Relaxed structures: Pnma Sr3SiO(010) on P3221 SiO2(01-11)

2 cells of Sr3SiO(010) on 3 of SiO2(01-11), with [101] along [10-1-1]; the film is strained by +2.9% and −3.9% in the plane and +0.8% along its normal. The learned potential PET-MAD placed the film on the substrate, for up to three pairs of terminations. DFT then relaxed up to 6 Å on each side of the interface, with the rest of the substrate held and the rest of the film rigid, and the same atoms of each slab alone.

The interface (128 O, 74 Si and 60 Sr atoms), relaxed in r2SCAN+rVV10:
262
Lattice="7.311 6.8404 0 -7.311 6.8404 0 0 0 60.48" pbc="T T F"
O -1.329 5.478 7.852
O 3.545 5.478 7.852
O 1.108 12.318 7.852
O -3.066 3.472 8.651
O 1.808 3.472 8.651
O -0.629 10.313 8.651
Si -2.143 4.816 8.966
Si 2.731 4.816 8.966
Si 0.294 11.656 8.966
O -0.113 1.616 9.116
O -2.55 8.456 9.116
O 2.324 8.456 9.116
Si 1.31 2.265 9.537
Si -1.127 9.106 9.537
Si 3.747 9.106 9.537
O -5.008 7.83 9.665
O -0.134 7.83 9.665
O 4.74 7.83 9.665
O -3.228 5.864 9.755
O 1.646 5.864 9.755
Si -3.504 7.403 9.822
Si 1.37 7.403 9.822
Si 6.244 7.403 9.822
O -0.791 12.705 9.755
O -1.294 4.306 10.324
O 3.58 4.306 10.324
O 1.143 11.146 10.324
O 1.1 2.708 11.097
O -1.337 9.549 11.097
O 3.537 9.549 11.097
O -0.722 0.84 11.768
O -3.159 7.68 11.768
O 1.715 7.68 11.768
Si -1.28 4.703 11.855
Si 3.594 4.703 11.855
Si 1.157 11.543 11.855
O -5.162 5.973 12.139
O -0.288 5.973 12.139
O 4.586 5.973 12.139
Si 0.173 2.236 12.289
Si -2.264 9.077 12.289
Si 2.61 9.077 12.289
O -2.695 5.136 12.49
O 2.179 5.136 12.49
O -0.258 11.976 12.49
O -0.857 3.386 12.718
Si -3.714 6.329 12.71
Si 1.16 6.329 12.71
Si 6.034 6.329 12.71
O -3.294 10.226 12.718
O 1.58 10.226 12.718
O 1.107 1.922 13.545
O -1.33 8.762 13.545
O 3.544 8.762 13.545
O -3.767 6.646 14.285
O 1.107 6.646 14.285
O 5.981 6.646 14.285
Si 1.132 2.183 15.14
Si -1.305 9.024 15.14
Si 3.569 9.024 15.14
O -0.762 5.115 15.289
O 4.112 5.115 15.289
O 1.675 11.955 15.289
O -2.782 3.445 15.461
O 2.092 3.444 15.461
O -0.345 10.285 15.461
Si -4.701 6.402 15.576
Si 0.173 6.402 15.576
Si 5.047 6.402 15.576
O -0.345 2.519 15.691
O -2.782 9.36 15.691
O 2.092 9.36 15.691
O -5.636 7.689 15.863
O -0.762 7.689 15.863
O 4.112 7.689 15.863
Si -1.305 3.78 16.012
Si 3.569 3.78 16.012
Si 1.132 10.621 16.012
O -3.767 6.158 16.866
O 1.107 6.158 16.866
O 5.981 6.158 16.866
O -1.33 4.042 17.607
O 3.544 4.042 17.607
O 1.107 10.882 17.607
Si -3.742 6.419 18.462
Si 1.132 6.419 18.462
Si 6.006 6.419 18.462
O 1.675 2.51 18.61
O -0.762 9.351 18.61
O 4.112 9.351 18.61
O -0.345 0.84 18.782
O -2.782 7.68 18.782
O 2.092 7.68 18.782
Si -2.264 3.797 18.898
Si 2.61 3.797 18.898
Si 0.173 10.638 18.898
O -5.219 6.755 19.012
O -0.345 6.755 19.012
O 4.529 6.755 19.012
O -3.199 5.085 19.185
O 1.675 5.085 19.185
O -0.762 11.925 19.185
Si 1.132 1.176 19.333
Si -1.305 8.016 19.333
Si 3.569 8.016 19.333
O -1.33 3.553 20.188
O 3.544 3.553 20.188
O 1.107 10.393 20.188
O 1.107 1.437 20.928
O -1.33 8.277 20.928
O 3.544 8.277 20.928
Si 3.587 3.845 21.786
Si -1.235 3.863 21.773
Si 1.18 10.714 21.778
O 6.449 6.812 21.905
O -0.289 5.158 22.014
O -5.12 5.099 22.099
O 4.556 5.088 22.145
Si 0.152 1.192 22.206
O -3.102 6.763 22.223
O 2.108 4.185 22.314
O 1.781 6.797 22.269
Si -2.194 8.095 22.28
Si 2.689 8.126 22.272
O -0.28 11.09 22.345
O -2.698 4.162 22.373
O -0.631 2.567 22.527
O -3.177 9.35 22.493
O 1.706 9.383 22.517
Si 1.138 5.397 22.746
Si -1.288 12.307 22.701
Si -3.682 5.37 22.791
O 3.862 8.132 23.373
O -6.314 7.581 23.506
O -1.171 8.053 23.532
O 0.908 5.397 24.334
O 6.07 5.711 24.312
O -3.769 5.396 24.405
O 2.309 2.515 24.793
Si 3.926 8.389 24.945
Si 1.308 1.286 24.985
O 4.029 4.365 25.087
Si -1.159 8.253 25.129
O -2.309 2.627 25.43
O 2.462 8.811 25.467
Si 5.03 5.539 25.572
O 4.178 6.943 25.628
O -0.078 9.378 25.576
O -2.608 8.684 25.722
Si 0.291 5.546 25.811
O -0.794 6.814 25.808
Si -3.799 9.844 25.767
O 0.006 1.611 25.88
Si -4.374 5.554 25.898
O -5.279 6.958 25.89
O 1.733 11.277 26.123
O -0.448 4.181 26.315
Si 1.365 9.693 26.278
Si -1.122 2.669 26.609
O 5.579 5.329 27.044
O 1.329 5.925 26.953
O -3.371 5.694 27.116
O 2.967 3.08 27.252
Sr 0.245 13.257 27.657
O 1.392 9.152 27.781
Sr 3.154 7.342 27.868
Sr -0.248 7.429 28.335
Sr -3.858 7.902 28.356
Sr 1.218 3.955 28.578
Si -1.453 2.043 28.826
Sr -2.809 4.818 29.336
Sr 5.088 5.183 29.897
Sr 1.272 9.695 30.222
Si -5.566 5.808 30.312
Si 1.82 6.187 30.433
Si -1.882 9.084 30.354
Sr -0.085 0.675 32.038
Sr -3.83 7.687 32.316
O 5.202 5.913 32.437
Sr -0.24 7.385 32.44
Sr 3.467 7.694 32.506
O 1.518 9.326 32.698
O 1.451 2.416 32.772
Sr 3.112 4.234 32.753
O -2.174 5.807 32.79
Sr -0.413 4.059 32.921
Sr -0.514 10.888 32.986
Sr -4.209 4.42 33.068
Sr 1.603 2.086 35.173
Si -2.377 2.54 35.174
Si -6.036 5.799 35.174
Si 1.275 5.799 35.174
Sr -2.051 6.249 35.174
Sr 5.26 6.249 35.174
Sr 1.604 8.927 35.173
Si -2.377 9.38 35.174
Sr -0.562 3.941 37.406
Sr -4.222 4.401 37.403
Sr 3.089 4.401 37.403
Sr -0.562 10.781 37.406
O 1.515 2.459 37.707
O -2.14 5.88 37.708
O 5.171 5.88 37.708
O 1.515 9.3 37.707
Sr -0.063 0.521 38.011
Sr -0.063 7.361 38.011
Sr -3.715 7.82 38.008
Sr 3.596 7.82 38.008
Si -1.9 2.375 40.241
Sr 1.428 2.831 40.242
Sr -2.232 5.506 40.242
Sr 5.079 5.506 40.242
Si -5.56 5.963 40.241
Si 1.751 5.963 40.241
Si -1.9 9.215 40.241
Sr 1.428 9.672 40.242
Sr -0.065 0.521 42.471
Sr -0.065 7.362 42.471
Sr -3.716 7.82 42.474
Sr 3.595 7.82 42.474
O 1.515 2.459 42.774
O -2.141 5.879 42.775
O 5.17 5.879 42.775
O 1.515 9.3 42.774
Sr -0.563 3.942 43.078
Sr -4.224 4.402 43.081
Sr 3.087 4.402 43.081
Sr -0.563 10.782 43.078
Sr 1.603 2.086 45.308
Si -2.377 2.54 45.308
Si -6.036 5.799 45.309
Si 1.275 5.799 45.309
Sr -2.051 6.249 45.309
Sr 5.26 6.249 45.309
Sr 1.604 8.927 45.308
Si -2.377 9.38 45.308
Sr -0.562 3.9 47.511
Sr -4.258 4.43 47.516
Sr 3.053 4.43 47.516
Sr -0.561 10.741 47.511
O 1.519 2.504 47.802
O 1.519 9.344 47.802
O -2.132 5.831 47.861
O 5.179 5.831 47.861
Sr -0.02 0.533 48.209
Sr -0.02 7.374 48.209
Sr -3.712 7.865 48.18
Sr 3.599 7.865 48.18
Si -1.811 2.272 50.328
Sr -2.281 5.327 50.336
Sr 5.03 5.327 50.336
Si -5.394 6.128 50.309
Si 1.917 6.128 50.309
Si -1.811 9.113 50.328
Sr 1.387 3.145 50.589
Sr 1.387 9.985 50.589
Sr 0.053 0.625 52.467
Sr 0.053 7.465 52.467
Sr -3.756 7.993 52.524
Sr 3.555 7.993 52.524
O 1.618 2.136 52.685
O 1.618 8.976 52.685

The strained slab of Pnma Sr3SiO(010) alone (20 O, 20 Si and 60 Sr atoms), relaxed in r2SCAN+rVV10:
100
Lattice="7.311 6.8404 0 -7.311 6.8404 0 0 0 38.4" pbc="T T F"
Sr -5.793 6.739 6.674
O 1.807 8.992 6.843
O 1.841 2.055 6.881
Sr 3.58 3.435 6.975
Sr 0.186 7.489 6.994
Sr 3.846 8.143 7.015
Sr 0.933 2.682 8.972
Si 2.111 5.84 9.012
Sr 1.544 9.852 9.03
Si -1.747 9.094 9.149
Sr -2.499 5.616 9.16
Sr 5.483 5.623 9.293
Si -2.141 2.531 9.526
Si -5.765 6.022 9.605
Sr -0.035 7.341 11.248
Sr 3.493 7.75 11.449
Sr -3.782 7.884 11.386
Sr -0.15 0.635 11.664
O -2.174 5.929 11.652
O 5.195 5.851 11.731
O 1.5 9.25 11.741
O 1.457 2.51 11.762
Sr 3.083 4.372 11.884
Sr -0.59 3.995 12.022
Sr -4.203 4.36 12.01
Sr -0.496 10.758 12.021
Sr 1.589 2.088 14.242
Si -2.391 2.542 14.243
Si -6.05 5.801 14.243
Si 1.261 5.801 14.243
Sr -2.065 6.251 14.243
Sr 5.246 6.251 14.243
Sr 1.589 8.928 14.242
Si -2.391 9.382 14.243
Sr -0.576 3.943 16.475
Sr -4.236 4.402 16.472
Sr 3.075 4.402 16.472
Sr -0.576 10.783 16.475
O 1.501 2.461 16.776
O -2.155 5.882 16.777
O 5.156 5.882 16.777
O 1.501 9.302 16.776
Sr -0.077 0.523 17.079
Sr -0.077 7.363 17.079
Sr -3.729 7.822 17.077
Sr 3.582 7.822 17.077
Si -1.914 2.377 19.31
Sr 1.414 2.833 19.311
Sr -2.246 5.508 19.311
Sr 5.065 5.508 19.311
Si -5.574 5.965 19.31
Si 1.737 5.965 19.31
Si -1.914 9.217 19.31
Sr 1.414 9.674 19.311
Sr -0.079 0.523 21.54
Sr -0.079 7.364 21.54
Sr -3.73 7.822 21.543
Sr 3.581 7.822 21.543
O 1.5 2.461 21.843
O -2.155 5.881 21.844
O 5.156 5.881 21.844
O 1.501 9.302 21.843
Sr -0.577 3.943 22.147
Sr -4.238 4.404 22.15
Sr 3.073 4.404 22.15
Sr -0.577 10.784 22.147
Sr 1.589 2.088 24.377
Si -2.391 2.542 24.377
Si -6.05 5.801 24.378
Si 1.261 5.801 24.378
Sr -2.065 6.251 24.377
Sr 5.246 6.251 24.377
Sr 1.589 8.928 24.377
Si -2.391 9.382 24.377
Sr -0.576 3.902 26.58
Sr -4.273 4.432 26.585
Sr 3.038 4.432 26.585
Sr -0.576 10.743 26.58
O 1.505 2.506 26.87
O -2.146 5.833 26.93
O 5.165 5.833 26.93
O 1.505 9.346 26.87
Sr -3.726 7.867 27.249
Sr 3.585 7.867 27.249
Sr -0.035 0.535 27.278
Sr -0.035 7.376 27.278
Si -1.825 2.274 29.397
Sr -2.295 5.328 29.405
Sr 5.016 5.328 29.405
Si -5.408 6.13 29.378
Si 1.903 6.13 29.378
Si -1.825 9.115 29.397
Sr 1.373 3.147 29.657
Sr 1.373 9.987 29.657
Sr 0.038 0.627 31.536
Sr 0.039 7.467 31.536
Sr -3.77 7.995 31.592
Sr 3.541 7.995 31.592
O 1.604 2.138 31.754
O 1.604 8.978 31.754
